Relaxed structures: CaSc2Si2

In CaSc2Si2, every Ca atom was replaced by Mg, Sr or Ba. Each began in the structure of CaSc2Si2, and the atoms and the lattice relaxed within its symmetry.

CaSc2Si2 (P4mm), unstable to distortion according to a learned potential, relaxed in PBE (ABINIT):
{"group": "P4mm", "cell": {"a": 4.808, "c": 6.461}, "sites": [["Ca", "1b", 0.5, 0.5, 0.4483], ["Sc", "2c", 0, 0.5, 0.051], ["Si", "1a", 0, 0, 0.2693], ["Si", "1b", 0.5, 0.5, 0.8962]]}
